Relaxed structures from a DFT study of Al at the Σ5 (001) twist grain boundary in bcc Mo

They can include metastable forms and reference structures, such as a clean host or a free molecule. Learned potentials proposed many of the starting structures, and made any amorphous part.

A periodic cell (AlMo163), relaxed in r2SCAN with the first 32 atoms held:
164
Lattice="9.9636 0 0 0 9.9636 0 -1.9842 1.9842 26.1971" pbc="T T T"
Mo 8.542 0.077 0
Mo 5.398 1.915 0
Mo 3.56 5.059 0
Mo 0.416 6.897 0
Mo 2.547 2.244 0.391
Mo 6.412 4.729 0.389
Mo 7.529 7.226 0.391
Mo 1.431 9.711 0.389
Mo 3.637 0.346 1.726
Mo 0.344 1.646 1.73
Mo 8.619 5.328 1.726
Mo 5.326 6.629 1.73
Mo 7.367 2.426 1.924
Mo 4.48 3.487 1.946
Mo 1.596 4.55 1.923
Mo 2.384 7.408 1.924
Mo 9.462 8.469 1.946
Mo 6.578 9.532 1.923
Mo 4.986 2.981 24.251
Mo 1.066 5.079 24.274
Mo 3.925 5.868 24.273
Mo 0.004 7.963 24.251
Mo 6.049 10.062 24.274
Mo -1.057 10.85 24.273
Mo 1.845 2.138 24.471
Mo -1.837 3.827 24.467
Mo 6.827 7.12 24.471
Mo 3.145 8.81 24.467
Mo 6.228 4.914 25.808
Mo -1.239 6.03 25.807
Mo 1.246 9.896 25.808
Mo 3.743 11.012 25.807
Mo 8.488 0.497 3.422
Mo 5.457 1.5 3.415
Mo 2.484 2.455 3.4
Mo 9.463 3.489 3.409
Mo 6.479 4.525 3.398
Mo 3.506 5.48 3.419
Mo 0.475 6.482 3.416
Mo 7.465 7.438 3.401
Mo 4.482 8.472 3.414
Mo 1.499 9.506 3.396
Mo 3.487 0.493 4.948
Mo 0.494 1.51 4.944
Mo 8.47 5.476 4.944
Mo 5.477 6.491 4.947
Mo 7.467 2.496 4.986
Mo 4.483 3.491 5
Mo 1.499 4.487 4.989
Mo 2.487 7.478 4.986
Mo 9.465 8.474 5
Mo 6.48 9.47 4.996
Mo 9.466 3.49 6.544
Mo 6.472 4.495 6.548
Mo 1.493 9.475 6.539
Mo 8.472 0.497 6.566
Mo 5.478 1.501 6.556
Mo 2.492 2.496 6.554
Mo 3.49 5.485 6.556
Mo 0.494 6.482 6.557
Mo 7.471 7.48 6.55
Mo 4.486 8.477 6.555
Mo 0.495 1.506 8.094
Mo 7.477 2.5 8.113
Mo 4.485 3.485 8.149
Mo 1.498 4.502 8.141
Mo 8.471 5.492 8.104
Mo 5.478 6.482 8.107
Mo 2.494 7.483 8.117
Mo 3.482 10.469 8.108
Mo -0.5 8.472 8.152
Mo 6.469 9.482 8.157
Mo 5.486 1.513 9.697
Mo 2.492 2.542 9.71
Mo -0.486 3.499 9.675
Mo 6.452 4.5 9.687
Mo 3.49 5.464 9.692
Mo 0.506 6.486 9.693
Mo 7.481 7.519 9.699
Mo 4.506 8.482 9.701
Mo 1.47 9.474 9.677
Mo 8.462 10.432 9.709
Mo 0.499 1.507 11.142
Mo 7.573 2.57 11.17
Mo 8.375 5.426 11.175
Mo 5.471 6.479 11.181
Mo 2.594 7.551 11.188
Mo 3.367 10.427 11.188
Mo 1.364 4.629 11.331
Mo 4.597 3.343 11.354
Mo -0.339 8.321 11.371
Mo 6.324 9.62 11.381
Al 2.391 2.7 12.701
Mo 3.555 5.234 12.707
Mo 7.427 7.709 12.711
Mo 8.527 10.215 12.715
Mo -0.421 3.061 13.063
Mo 6.456 4.85 13.06
Mo 4.553 8.061 13.109
Mo 1.394 9.982 13.146
Mo 6.724 2.044 13.477
Mo -0.718 5.894 13.493
Mo 1.734 7.029 13.485
Mo 4.223 10.892 13.494
Mo 4.833 3.121 14.825
Mo 1.183 4.774 14.797
Mo -0.151 8.128 14.816
Mo 6.122 9.803 14.824
Mo 7.982 3.968 15.036
Mo 4.056 6.075 15.002
Mo 6.921 6.853 15.017
Mo 2.987 8.955 15.031
Mo -0.944 11.04 15.031
Mo 1.937 1.874 15.082
Mo 6.935 1.973 16.488
Mo 0.001 2.99 16.512
Mo 2.998 3.971 16.515
Mo 5.987 4.946 16.508
Mo -0.949 5.967 16.484
Mo 1.956 6.953 16.482
Mo 4.984 7.975 16.503
Mo 7.98 8.953 16.51
Mo 1.008 9.931 16.523
Mo 4.022 10.951 16.51
Mo 4.976 2.978 18.046
Mo 1.009 4.961 18.038
Mo -0.011 7.953 18.036
Mo 5.991 9.946 18.044
Mo 1.997 1.968 18.107
Mo 7.974 3.97 18.095
Mo 3.99 5.966 18.075
Mo 6.979 6.953 18.086
Mo 2.993 8.949 18.095
Mo -0.99 10.948 18.089
Mo 6.975 1.981 19.638
Mo 2.994 3.969 19.645
Mo -0.991 5.966 19.641
Mo 1.995 6.962 19.635
Mo 4.986 7.958 19.647
Mo 7.975 8.949 19.644
Mo 0.004 2.978 19.652
Mo 5.987 4.967 19.651
Mo 1.002 9.944 19.657
Mo 3.99 10.945 19.652
Mo 4.986 2.978 21.196
Mo 1.001 4.975 21.2
Mo 3.989 5.963 21.207
Mo 6.97 6.964 21.246
Mo 0.005 7.959 21.194
Mo 5.982 9.956 21.203
Mo -0.993 10.944 21.21
Mo 1.987 1.981 21.255
Mo 7.986 3.971 21.252
Mo 3.006 8.951 21.252
Mo 6.976 2.004 22.779
Mo 0.005 2.98 22.789
Mo 2.997 3.956 22.784
Mo 6.021 4.978 22.798
Mo -1.029 5.964 22.794
Mo 1.994 6.985 22.778
Mo 4.987 7.962 22.786
Mo 7.979 8.937 22.784
Mo 1.04 9.958 22.801
Mo 3.953 10.946 22.799

A periodic cell (AlMo163), relaxed in r2SCAN with the first 32 atoms held:
164
Lattice="9.9636 0 0 0 9.9636 0 -1.9842 1.9842 26.1971" pbc="T T T"
Mo 8.542 0.077 0
Mo 5.398 1.915 0
Mo 3.56 5.059 0
Mo 0.416 6.897 0
Mo 2.547 2.244 0.391
Mo 6.412 4.729 0.389
Mo 7.529 7.226 0.391
Mo 1.431 9.711 0.389
Mo 3.637 0.346 1.726
Mo 0.344 1.646 1.73
Mo 8.619 5.328 1.726
Mo 5.326 6.629 1.73
Mo 7.367 2.426 1.924
Mo 4.48 3.487 1.946
Mo 1.596 4.55 1.923
Mo 2.384 7.408 1.924
Mo 9.462 8.469 1.946
Mo 6.578 9.532 1.923
Mo 4.986 2.981 24.251
Mo 1.066 5.079 24.274
Mo 3.925 5.868 24.273
Mo 0.004 7.963 24.251
Mo 6.049 10.062 24.274
Mo -1.057 10.85 24.273
Mo 1.845 2.138 24.471
Mo -1.837 3.827 24.467
Mo 6.827 7.12 24.471
Mo 3.145 8.81 24.467
Mo 6.228 4.914 25.808
Mo -1.239 6.03 25.807
Mo 1.246 9.896 25.808
Mo 3.743 11.012 25.807
Mo 8.489 0.492 3.419
Mo 5.457 1.494 3.416
Mo 2.483 2.45 3.4
Mo 9.464 3.484 3.413
Mo 6.479 4.519 3.396
Mo 3.505 5.475 3.418
Mo 0.474 6.478 3.415
Mo 7.465 7.434 3.404
Mo 4.48 8.465 3.409
Mo 1.498 9.5 3.4
Mo 3.487 0.483 4.947
Mo 0.493 1.5 4.946
Mo 8.47 5.464 4.946
Mo 5.475 6.482 4.944
Mo 7.468 2.484 4.984
Mo 4.484 3.482 4.997
Mo 1.499 4.478 4.993
Mo 2.486 7.467 4.988
Mo 9.466 8.463 5.003
Mo 6.48 9.46 4.993
Mo 2.489 2.482 6.547
Mo 6.474 4.482 6.538
Mo 4.484 8.462 6.543
Mo 1.49 9.461 6.549
Mo 5.477 1.488 6.557
Mo -0.496 3.479 6.552
Mo 3.488 5.471 6.561
Mo 0.494 6.471 6.556
Mo 7.471 7.468 6.558
Mo 8.471 10.45 6.558
Mo 0.495 1.489 8.105
Mo 7.468 2.478 8.11
Mo 4.48 3.467 8.143
Mo 1.494 4.482 8.148
Mo 8.463 5.469 8.106
Mo 5.479 6.465 8.092
Mo 2.494 7.463 8.116
Mo 6.479 9.46 8.15
Mo 3.481 10.451 8.11
Mo -0.49 8.45 8.159
Mo 5.472 1.484 9.692
Mo 2.489 2.504 9.688
Mo -0.472 3.469 9.69
Mo 6.465 4.469 9.668
Mo 3.487 5.425 9.713
Mo 0.494 6.457 9.697
Mo 7.481 7.499 9.706
Mo 4.509 8.459 9.681
Mo 1.474 9.451 9.695
Mo 8.46 10.411 9.704
Mo 5.483 6.461 11.14
Mo 0.508 1.491 11.174
Mo 7.568 2.541 11.172
Mo 8.369 5.394 11.172
Mo 2.615 7.507 11.189
Mo 3.383 10.38 11.19
Mo 4.62 3.337 11.329
Mo 1.382 4.627 11.359
Mo -0.338 8.308 11.38
Mo 6.315 9.611 11.376
Mo 2.425 2.735 12.703
Al 3.592 5.266 12.699
Mo 7.422 7.716 12.711
Mo 8.517 10.217 12.713
Mo -0.466 3.109 13.058
Mo 6.398 4.911 13.068
Mo 4.601 7.942 13.147
Mo 1.406 9.892 13.132
Mo 6.707 2.073 13.488
Mo -0.741 5.92 13.477
Mo 1.763 7.042 13.488
Mo 4.247 10.901 13.484
Mo 4.808 3.181 14.805
Mo 1.153 4.847 14.822
Mo -0.133 8.118 14.83
Mo 6.134 9.803 14.812
Mo 1.93 1.891 15.004
Mo 7.967 3.997 15.032
Mo 6.931 6.888 15.03
Mo 2.998 8.975 15.025
Mo -0.937 11.072 15.019
Mo 4.048 6.089 15.081
Mo 6.934 1.996 16.481
Mo -0.001 3.019 16.502
Mo 2.989 3.992 16.513
Mo 5.985 4.973 16.515
Mo -0.951 5.989 16.492
Mo 1.964 6.976 16.506
Mo 4.977 7.994 16.517
Mo 7.969 8.973 16.508
Mo 1.001 9.952 16.509
Mo 4.029 10.972 16.486
Mo 4.976 3.002 18.035
Mo 1.009 4.985 18.05
Mo -0.006 7.981 18.041
Mo 5.995 9.974 18.04
Mo 1.998 1.994 18.084
Mo 7.975 3.99 18.095
Mo 3.991 5.991 18.099
Mo 6.978 6.975 18.096
Mo 2.993 8.974 18.094
Mo -0.992 10.97 18.078
Mo 6.974 1.997 19.632
Mo 0.002 2.994 19.645
Mo 2.993 3.986 19.645
Mo -0.992 5.982 19.646
Mo 1.994 6.982 19.642
Mo 7.977 8.969 19.643
Mo 3.989 10.965 19.644
Mo 5.986 4.981 19.657
Mo 4.987 7.979 19.651
Mo 1.004 9.966 19.653
Mo 1.988 1.994 21.247
Mo 4.986 2.991 21.192
Mo 1.001 4.988 21.204
Mo 3.991 5.976 21.215
Mo 6.97 6.976 21.25
Mo 0.005 7.973 21.195
Mo 5.982 9.97 21.202
Mo -0.993 10.957 21.206
Mo 7.987 3.982 21.251
Mo 3.003 8.966 21.251
Mo 6.976 2.009 22.776
Mo 0.003 2.985 22.786
Mo 2.997 3.959 22.784
Mo 6.02 4.984 22.801
Mo -1.03 5.97 22.796
Mo 1.994 6.991 22.78
Mo 4.987 7.968 22.788
Mo 7.978 8.943 22.783
Mo 1.038 9.965 22.798
Mo 3.953 10.951 22.796

A periodic cell (AlMo163), relaxed in r2SCAN with the first 32 atoms held:
164
Lattice="9.9636 0 0 0 9.9636 0 -1.9842 1.9842 26.1971" pbc="T T T"
Mo 8.542 0.077 0
Mo 5.398 1.915 0
Mo 3.56 5.059 0
Mo 0.416 6.897 0
Mo 2.547 2.244 0.391
Mo 6.412 4.729 0.389
Mo 7.529 7.226 0.391
Mo 1.431 9.711 0.389
Mo 3.637 0.346 1.726
Mo 0.344 1.646 1.73
Mo 8.619 5.328 1.726
Mo 5.326 6.629 1.73
Mo 7.367 2.426 1.924
Mo 4.48 3.487 1.946
Mo 1.596 4.55 1.923
Mo 2.384 7.408 1.924
Mo 9.462 8.469 1.946
Mo 6.578 9.532 1.923
Mo 4.986 2.981 24.251
Mo 1.066 5.079 24.274
Mo 3.925 5.868 24.273
Mo 0.004 7.963 24.251
Mo 6.049 10.062 24.274
Mo -1.057 10.85 24.273
Mo 1.845 2.138 24.471
Mo -1.837 3.827 24.467
Mo 6.827 7.12 24.471
Mo 3.145 8.81 24.467
Mo 6.228 4.914 25.808
Mo -1.239 6.03 25.807
Mo 1.246 9.896 25.808
Mo 3.743 11.012 25.807
Mo 8.488 0.494 3.417
Mo 5.459 1.495 3.41
Mo 2.485 2.45 3.401
Mo 9.464 3.485 3.407
Mo 6.479 4.519 3.395
Mo 3.508 5.476 3.414
Mo 0.476 6.477 3.409
Mo 7.467 7.433 3.4
Mo 4.483 8.467 3.408
Mo 1.498 9.501 3.393
Mo 3.485 0.486 4.947
Mo 5.478 6.483 4.944
Mo 0.493 1.501 4.95
Mo 7.468 2.485 4.986
Mo 4.486 3.485 5.005
Mo 1.499 4.478 4.991
Mo 8.472 5.468 4.951
Mo 2.488 7.468 4.997
Mo 9.466 8.465 5.002
Mo 6.477 9.462 4.999
Mo 5.477 1.483 6.548
Mo 9.466 3.488 6.544
Mo 6.47 4.482 6.538
Mo 3.49 5.469 6.547
Mo 0.496 6.473 6.536
Mo 4.489 8.461 6.542
Mo 1.495 9.464 6.533
Mo 2.49 2.486 6.554
Mo 7.475 7.471 6.556
Mo 8.478 10.454 6.561
Mo 0.494 1.487 8.094
Mo 7.478 2.485 8.109
Mo 1.488 4.473 8.145
Mo 8.461 5.478 8.104
Mo 5.489 6.47 8.087
Mo 2.502 7.46 8.143
Mo 3.481 10.458 8.098
Mo 4.49 3.468 8.155
Mo -0.499 8.456 8.162
Mo 6.478 9.47 8.155
Mo 0.488 6.462 9.63
Mo 5.467 1.487 9.676
Mo 2.499 2.519 9.717
Mo -0.478 3.475 9.681
Mo 6.462 4.481 9.674
Mo 3.489 5.404 9.679
Mo 7.489 7.515 9.728
Mo 4.51 8.47 9.662
Mo 1.474 9.447 9.654
Mo 8.447 10.401 9.729
Mo 0.492 1.497 11.139
Mo 5.451 6.468 11.132
Mo 7.572 2.556 11.168
Mo 8.351 5.406 11.185
Al 2.603 7.487 11.158
Mo 3.353 10.369 11.172
Mo 4.676 3.311 11.397
Mo 1.293 4.714 11.393
Mo 6.245 9.64 11.398
Mo -0.158 8.234 11.464
Mo 7.462 7.746 12.645
Mo 2.432 2.784 12.673
Mo 3.518 5.265 12.66
Mo 8.514 10.179 12.659
Mo -0.371 2.997 13.122
Mo 6.356 4.987 13.135
Mo 4.756 7.917 13.239
Mo 1.273 10.04 13.235
Mo 6.746 2.057 13.472
Mo -0.769 5.913 13.488
Mo 4.189 10.921 13.461
Mo 1.786 7.048 13.55
Mo 4.842 3.135 14.811
Mo 1.138 4.855 14.821
Mo -0.119 8.1 14.833
Mo 6.098 9.838 14.816
Mo 1.939 1.917 15.019
Mo 7.974 3.982 15.021
Mo 4.062 6.059 15.031
Mo 6.946 6.897 15.018
Mo 2.992 8.972 14.981
Mo -0.951 11.042 15.018
Mo 6.94 1.993 16.492
Mo -0.006 3.005 16.507
Mo 2.993 3.99 16.504
Mo 5.995 4.968 16.511
Mo -0.957 5.978 16.506
Mo 1.967 6.977 16.508
Mo 4.979 7.991 16.511
Mo 7.97 8.97 16.496
Mo 1.006 9.949 16.516
Mo 4.021 10.958 16.49
Mo 4.974 2.989 18.038
Mo 1.008 4.979 18.046
Mo -0.007 7.975 18.045
Mo 5.991 9.963 18.044
Mo 1.998 1.987 18.09
Mo 7.972 3.981 18.093
Mo 3.99 5.981 18.087
Mo 6.978 6.97 18.09
Mo 2.994 8.967 18.083
Mo -0.991 10.962 18.082
Mo 6.973 1.992 19.638
Mo 0.002 2.989 19.649
Mo 2.993 3.981 19.645
Mo -0.991 5.978 19.649
Mo 1.994 6.976 19.641
Mo 4.985 7.971 19.65
Mo 7.974 8.963 19.641
Mo 3.988 10.958 19.645
Mo 5.986 4.977 19.654
Mo 1.004 9.959 19.656
Mo 1.988 1.99 21.249
Mo 4.986 2.985 21.193
Mo 1.001 4.982 21.201
Mo 3.989 5.971 21.209
Mo 6.97 6.972 21.248
Mo 0.004 7.968 21.196
Mo 3.004 8.961 21.249
Mo 5.983 9.965 21.201
Mo -0.993 10.953 21.207
Mo 7.986 3.979 21.25
Mo 6.976 2.007 22.779
Mo 0.005 2.985 22.788
Mo 2.997 3.958 22.785
Mo 6.021 4.981 22.8
Mo -1.029 5.968 22.798
Mo 1.994 6.989 22.779
Mo 4.986 7.967 22.788
Mo 7.979 8.941 22.783
Mo 1.04 9.963 22.801
Mo 3.952 10.95 22.797

A periodic cell (AlMo163), relaxed in r2SCAN with the first 32 atoms held:
164
Lattice="9.9636 0 0 0 9.9636 0 -1.9842 1.9842 26.1971" pbc="T T T"
Mo 8.542 0.077 0
Mo 5.398 1.915 0
Mo 3.56 5.059 0
Mo 0.416 6.897 0
Mo 2.547 2.244 0.391
Mo 6.412 4.729 0.389
Mo 7.529 7.226 0.391
Mo 1.431 9.711 0.389
Mo 3.637 0.346 1.726
Mo 0.344 1.646 1.73
Mo 8.619 5.328 1.726
Mo 5.326 6.629 1.73
Mo 7.367 2.426 1.924
Mo 4.48 3.487 1.946
Mo 1.596 4.55 1.923
Mo 2.384 7.408 1.924
Mo 9.462 8.469 1.946
Mo 6.578 9.532 1.923
Mo 4.986 2.981 24.251
Mo 1.066 5.079 24.274
Mo 3.925 5.868 24.273
Mo 0.004 7.963 24.251
Mo 6.049 10.062 24.274
Mo -1.057 10.85 24.273
Mo 1.845 2.138 24.471
Mo -1.837 3.827 24.467
Mo 6.827 7.12 24.471
Mo 3.145 8.81 24.467
Mo 6.228 4.914 25.808
Mo -1.239 6.03 25.807
Mo 1.246 9.896 25.808
Mo 3.743 11.012 25.807
Mo 8.487 0.495 3.42
Mo 5.456 1.497 3.409
Mo 2.483 2.453 3.395
Mo 9.465 3.488 3.407
Mo 6.48 4.522 3.395
Mo 3.506 5.478 3.419
Mo 0.474 6.481 3.409
Mo 7.465 7.435 3.399
Mo 4.482 8.47 3.407
Mo 1.498 9.504 3.396
Mo 0.493 1.505 4.944
Mo 8.469 5.471 4.946
Mo 5.476 6.488 4.949
Mo 3.486 0.491 4.957
Mo 7.466 2.49 4.991
Mo 4.483 3.488 4.997
Mo 1.497 4.483 4.998
Mo 2.488 7.473 4.987
Mo 9.468 8.468 5.007
Mo 6.479 9.464 4.996
Mo 5.473 1.495 6.536
Mo 2.49 2.494 6.537
Mo -0.493 3.489 6.543
Mo 6.474 4.482 6.538
Mo 0.494 6.486 6.548
Mo 4.48 8.47 6.538
Mo 1.487 9.474 6.538
Mo 3.49 5.477 6.561
Mo 7.465 7.473 6.553
Mo 8.468 10.455 6.565
Mo 0.485 1.496 8.087
Mo 7.477 2.487 8.11
Mo 4.49 3.491 8.146
Mo 8.461 5.481 8.103
Mo 5.479 6.481 8.094
Mo 2.495 7.471 8.106
Mo 3.475 10.469 8.137
Mo 1.489 4.496 8.153
Mo -0.499 8.456 8.159
Mo 6.478 9.472 8.16
Mo 5.489 1.506 9.632
Mo 2.487 2.559 9.675
Mo -0.483 3.483 9.68
Mo 6.457 4.49 9.675
Mo 3.48 5.445 9.719
Mo 0.51 6.479 9.677
Mo 7.494 7.527 9.725
Mo 4.506 8.481 9.662
Mo 1.468 9.459 9.658
Mo 8.451 10.413 9.732
Mo 0.529 1.497 11.133
Mo 5.488 6.467 11.139
Mo 7.589 2.558 11.182
Mo 8.368 5.407 11.172
Mo 2.622 7.554 11.168
Al 3.375 10.441 11.158
Mo 4.678 3.259 11.385
Mo 1.308 4.651 11.398
Mo -0.265 8.288 11.398
Mo 6.142 9.689 11.462
Mo 8.483 10.183 12.648
Mo 2.462 2.698 12.662
Mo 3.546 5.183 12.679
Mo 7.429 7.75 12.659
Mo -0.379 2.985 13.124
Mo 6.36 4.964 13.119
Mo 4.704 7.896 13.222
Mo 1.227 10.01 13.246
Mo 6.754 2.053 13.487
Mo -0.759 5.911 13.475
Mo 1.796 7.009 13.461
Mo 4.201 10.885 13.552
Mo 4.847 3.109 14.824
Mo 1.145 4.826 14.807
Mo -0.114 8.089 14.821
Mo 6.104 9.827 14.831
Mo 1.922 1.904 15.031
Mo 7.976 3.984 15.022
Mo 4.049 6.05 15.017
Mo 6.936 6.882 15.018
Mo 2.994 8.958 14.982
Mo -0.961 11.03 15.017
Mo 6.943 1.985 16.502
Mo -0.011 2.996 16.506
Mo 2.992 3.974 16.504
Mo 5.991 4.958 16.513
Mo -0.955 5.971 16.496
Mo 1.963 6.969 16.486
Mo 4.979 7.98 16.51
Mo 7.977 8.957 16.496
Mo 1.005 9.937 16.516
Mo 4.018 10.952 16.512
Mo 4.975 2.984 18.042
Mo 1.01 4.974 18.04
Mo -0.007 7.964 18.041
Mo 5.99 9.953 18.048
Mo 1.996 1.978 18.095
Mo 7.976 3.978 18.094
Mo 3.99 5.972 18.082
Mo 6.978 6.962 18.088
Mo 2.99 8.956 18.083
Mo -0.991 10.953 18.083
Mo 6.975 1.986 19.641
Mo 0.002 2.982 19.648
Mo 2.993 3.973 19.645
Mo -0.99 5.971 19.647
Mo 1.994 6.968 19.636
Mo 7.975 8.955 19.641
Mo 3.989 10.95 19.65
Mo 5.986 4.971 19.655
Mo 4.984 7.964 19.65
Mo 1.004 9.951 19.656
Mo 1.987 1.985 21.249
Mo 4.986 2.982 21.195
Mo 1 4.979 21.2
Mo 3.988 5.966 21.208
Mo 6.969 6.967 21.247
Mo 0.003 7.964 21.194
Mo 3.004 8.956 21.249
Mo 5.983 9.96 21.203
Mo -0.993 10.948 21.209
Mo 7.986 3.975 21.25
Mo 6.976 2.005 22.78
Mo 0.005 2.981 22.788
Mo 2.997 3.956 22.785
Mo 6.021 4.979 22.801
Mo -1.029 5.966 22.797
Mo 1.994 6.987 22.779
Mo 4.985 7.963 22.788
Mo 7.978 8.938 22.784
Mo 1.039 9.96 22.8
Mo 3.952 10.947 22.796

A periodic cell (AlMo163), relaxed in r2SCAN with the first 32 atoms held:
164
Lattice="9.9636 0 0 0 9.9636 0 -1.9842 1.9842 26.1971" pbc="T T T"
Mo 8.542 0.077 0
Mo 5.398 1.915 0
Mo 3.56 5.059 0
Mo 0.416 6.897 0
Mo 2.547 2.244 0.391
Mo 6.412 4.729 0.389
Mo 7.529 7.226 0.391
Mo 1.431 9.711 0.389
Mo 3.637 0.346 1.726
Mo 0.344 1.646 1.73
Mo 8.619 5.328 1.726
Mo 5.326 6.629 1.73
Mo 7.367 2.426 1.924
Mo 4.48 3.487 1.946
Mo 1.596 4.55 1.923
Mo 2.384 7.408 1.924
Mo 9.462 8.469 1.946
Mo 6.578 9.532 1.923
Mo 4.986 2.981 24.251
Mo 1.066 5.079 24.274
Mo 3.925 5.868 24.273
Mo 0.004 7.963 24.251
Mo 6.049 10.062 24.274
Mo -1.057 10.85 24.273
Mo 1.845 2.138 24.471
Mo -1.837 3.827 24.467
Mo 6.827 7.12 24.471
Mo 3.145 8.81 24.467
Mo 6.228 4.914 25.808
Mo -1.239 6.03 25.807
Mo 1.246 9.896 25.808
Mo 3.743 11.012 25.807
Mo 8.488 0.495 3.417
Mo 5.456 1.497 3.413
Mo 2.482 2.453 3.399
Mo 9.463 3.485 3.409
Mo 6.481 4.523 3.394
Mo 3.507 5.474 3.414
Mo 0.475 6.479 3.413
Mo 7.465 7.437 3.396
Mo 4.48 8.467 3.407
Mo 1.497 9.505 3.396
Mo 3.486 0.489 4.949
Mo 5.475 6.487 4.944
Mo 0.493 1.503 4.963
Mo 7.469 2.489 4.989
Mo 4.481 3.486 5.007
Mo 1.497 4.482 4.995
Mo 8.468 5.468 4.953
Mo 2.486 7.475 4.994
Mo 9.465 8.468 5.002
Mo 6.481 9.463 5
Mo 2.49 2.487 6.545
Mo -0.492 3.485 6.54
Mo 6.48 4.486 6.542
Mo 7.467 7.479 6.549
Mo 4.477 8.468 6.547
Mo 1.487 9.47 6.535
Mo 8.471 0.496 6.553
Mo 5.476 1.494 6.555
Mo 3.492 5.469 6.556
Mo 0.493 6.476 6.551
Mo 7.472 2.492 8.113
Mo 8.462 5.478 8.106
Mo 5.478 6.477 8.099
Mo 2.495 7.472 8.113
Mo 3.484 10.46 8.106
Mo 0.496 1.494 8.157
Mo 4.489 3.478 8.157
Mo 1.495 4.503 8.151
Mo -0.5 8.446 8.153
Mo 6.47 9.471 8.155
Mo 1.479 9.439 9.647
Mo 5.479 1.494 9.686
Mo 2.523 2.542 9.681
Mo -0.484 3.511 9.653
Mo 6.459 4.477 9.688
Mo 3.48 5.44 9.709
Mo 0.497 6.476 9.68
Mo 7.478 7.509 9.706
Mo 4.5 8.474 9.695
Mo 8.434 10.406 9.686
Al 0.499 1.492 11.118
Mo 5.48 6.475 11.147
Mo 7.642 2.535 11.173
Mo 8.36 5.411 11.187
Mo 2.597 7.536 11.184
Mo 3.317 10.414 11.174
Mo 4.683 3.323 11.381
Mo 1.311 4.646 11.38
Mo -0.314 8.302 11.38
Mo 6.277 9.626 11.384
Mo 2.428 2.735 12.649
Mo 3.538 5.206 12.694
Mo 7.423 7.743 12.692
Mo 8.531 10.214 12.652
Mo 6.359 4.956 13.129
Mo 4.609 7.99 13.129
Mo -0.307 3.007 13.215
Mo 1.294 9.952 13.228
Mo 6.748 2.062 13.467
Mo -0.764 5.933 13.477
Mo 1.767 7.02 13.476
Mo 4.215 10.891 13.47
Mo 4.837 3.116 14.817
Mo 1.136 4.833 14.815
Mo -0.133 8.113 14.82
Mo 6.128 9.832 14.811
Mo 1.936 1.896 15.009
Mo 7.971 3.981 15.011
Mo 4.048 6.068 15.02
Mo 6.918 6.879 15.02
Mo 2.995 8.969 15.008
Mo -0.937 11.052 15.009
Mo 6.943 1.984 16.487
Mo -0.006 3.006 16.512
Mo 2.99 3.983 16.501
Mo 5.985 4.958 16.507
Mo -0.958 5.976 16.494
Mo 1.96 6.972 16.49
Mo 4.981 7.99 16.502
Mo 7.975 8.963 16.501
Mo 1.007 9.942 16.517
Mo 4.022 10.963 16.491
Mo 4.976 2.988 18.037
Mo 1.01 4.976 18.041
Mo -0.009 7.971 18.038
Mo 5.989 9.959 18.04
Mo 1.996 1.983 18.086
Mo 7.974 3.981 18.09
Mo 3.992 5.974 18.079
Mo 6.976 6.969 18.086
Mo 2.992 8.961 18.088
Mo -0.992 10.96 18.077
Mo 6.975 1.989 19.635
Mo 0.002 2.985 19.649
Mo 2.992 3.978 19.641
Mo -0.993 5.973 19.645
Mo 1.993 6.973 19.635
Mo 4.984 7.969 19.647
Mo 7.975 8.959 19.641
Mo 3.99 10.956 19.644
Mo 5.985 4.974 19.652
Mo 1.004 9.956 19.655
Mo 1.988 1.988 21.246
Mo 4.986 2.985 21.192
Mo 7.985 3.978 21.249
Mo 1 4.981 21.199
Mo 3.988 5.969 21.205
Mo 6.969 6.971 21.246
Mo 0.004 7.966 21.192
Mo 3.004 8.958 21.249
Mo 5.981 9.963 21.199
Mo -0.994 10.951 21.206
Mo 6.976 2.007 22.778
Mo 0.004 2.982 22.787
Mo 2.996 3.958 22.783
Mo 6.02 4.98 22.799
Mo -1.03 5.966 22.796
Mo 1.994 6.987 22.778
Mo 4.986 7.965 22.787
Mo 7.978 8.94 22.783
Mo 1.039 9.961 22.799
Mo 3.952 10.948 22.796
